Relaxed structures from a DFT study of gaseous ScH(NHMe)2; name: hydridobis(methylamido)scandium

They can include metastable forms and fragments. An ion may have rearranged or come apart. Learned potentials proposed many of the starting structures.

The neutral form of ScH(NHMe)2 (2 C, 9 H, 2 N and 1 Sc atoms, singlet), relaxed in ωB97X-D3(BJ):
14
pbc="F F F"
Sc -1.028 -1.158 0.383
H -2.231 -2.51 0.834
C -0.53 1.889 1.009
N -1.277 0.647 1.151
H -0.118 2.253 1.969
H -1.136 2.706 0.576
H 0.328 1.736 0.332
H -2.068 0.78 1.776
C 1.541 -0.747 -1.388
N 0.466 -1.567 -0.847
H 1.518 -0.685 -2.492
H 2.544 -1.109 -1.096
H 1.452 0.285 -1.01
H 0.539 -2.52 -1.194

The cation of ScH(NHMe)2 (2 C, 9 H, 2 N and 1 Sc atoms, charge +1, doublet), relaxed in ωB97X-D3(BJ):
14
pbc="F F F"
Sc -0.525 -1.088 0.294
H -2.542 0.659 -0.687
C 1.505 -1.178 1.929
N 1.186 -0.37 0.757
H 2.395 -1.817 1.798
H 0.662 -1.893 2.14
H 1.61 -0.597 2.86
H 1.915 0.288 0.519
C -0.783 1.305 -1.559
N -1.726 0.23 -1.122
H 0.095 0.846 -2.035
H -1.255 1.996 -2.271
H -0.448 1.869 -0.678
H -2.088 -0.25 -1.944

The anion of ScH(NHMe)2 (2 C, 9 H, 2 N and 1 Sc atoms, charge -1, doublet), relaxed in ωB97X-D3(BJ):
14
pbc="F F F"
Sc -0.887 -1.406 0.758
H -2.554 -2.144 0.17
C -0.708 1.736 0.66
N -0.959 0.52 1.406
H 0.167 2.316 1.028
H -1.571 2.437 0.645
H -0.494 1.486 -0.394
H -1.144 0.727 2.382
C 1.607 -0.689 -1.04
N 0.425 -1.486 -0.79
H 1.549 -0.083 -1.972
H 2.544 -1.283 -1.104
H 1.751 0.027 -0.212
H 0.275 -2.157 -1.537

The neutral form of Sc(NHMe)2 (2 C, 8 H, 2 N and 1 Sc atoms, doublet), relaxed in ωB97X-D3(BJ):
13
pbc="F F F"
Sc -0.703 1.042 1.33
C -1.301 -1.718 -0.054
N -1.577 -0.674 0.922
H -0.417 -1.445 -0.654
H -2.135 -1.871 -0.764
H -1.078 -2.694 0.417
H -2.392 -0.922 1.479
C 1.695 1.131 -0.703
N 0.898 1.685 0.38
H 1.707 1.779 -1.6
H 2.745 0.946 -0.41
H 1.276 0.16 -1.018
H 1.28 2.581 0.675

The cation of Sc(NHMe)2 (2 C, 8 H, 2 N and 1 Sc atoms, charge +1, singlet), relaxed in ωB97X-D3(BJ):
13
pbc="F F F"
Sc -0.058 0.095 0.157
C 0.163 -2.091 1.733
N 0.366 -1.747 0.327
H -0.622 -2.849 1.886
H 1.086 -2.421 2.237
H -0.18 -1.185 2.3
H 0.677 -2.527 -0.239
C -0.35 2.415 -1.202
N 0.042 1.037 -1.489
H 0.453 3.145 -1.399
H -1.26 2.729 -1.739
H -0.593 2.523 -0.112
H 0.276 0.876 -2.46

The anion of Sc(NHMe)2 (2 C, 8 H, 2 N and 1 Sc atoms, charge -1, singlet), relaxed in ωB97X-D3(BJ):
13
pbc="F F F"
Sc 0.91 -1.061 1.183
C -1.76 -1.276 -0.586
N -0.77 -1.753 0.355
H -1.495 -0.258 -0.921
H -1.835 -1.898 -1.504
H -2.783 -1.208 -0.157
H -0.999 -2.693 0.677
C 1.249 1.874 -0.079
N 1.626 0.753 0.753
H 2.001 2.12 -0.859
H 0.311 1.64 -0.615
H 1.057 2.806 0.493
H 2.488 0.953 1.261

The neutral form of ScH(NHMe) (1 C, 5 H, 1 N and 1 Sc atoms, doublet), relaxed in ωB97X-D3(BJ):
8
pbc="F F F"
Sc -0.354 -1.002 1.796
H -2.186 -1.061 1.725
C 0.155 0.46 -0.824
N 0.702 -0.168 0.374
H 0.491 -0.032 -1.745
H 0.414 1.524 -0.893
H -0.938 0.396 -0.807
H 1.715 -0.118 0.374

The cation of ScH(NHMe) (1 C, 5 H, 1 N and 1 Sc atoms, charge +1, singlet), relaxed in ωB97X-D3(BJ):
8
pbc="F F F"
Sc -0.581 -1.022 1.552
H -2.25 -0.698 1.095
C 0.198 0.444 -0.67
N 0.763 -0.317 0.456
H 0.486 0.004 -1.626
H 0.51 1.49 -0.635
H -0.901 0.43 -0.623
H 1.776 -0.332 0.452

The anion of ScH(NHMe) (1 C, 5 H, 1 N and 1 Sc atoms, charge -1, singlet), relaxed in ωB97X-D3(BJ):
8
pbc="F F F"
Sc -0.87 -1.054 1.699
H -2.699 -0.766 1.254
C 0.426 0.479 -0.767
N 0.511 -0.292 0.454
H 0.878 -0.028 -1.636
H 0.9 1.472 -0.691
H -0.626 0.654 -1.019
H 1.48 -0.465 0.706
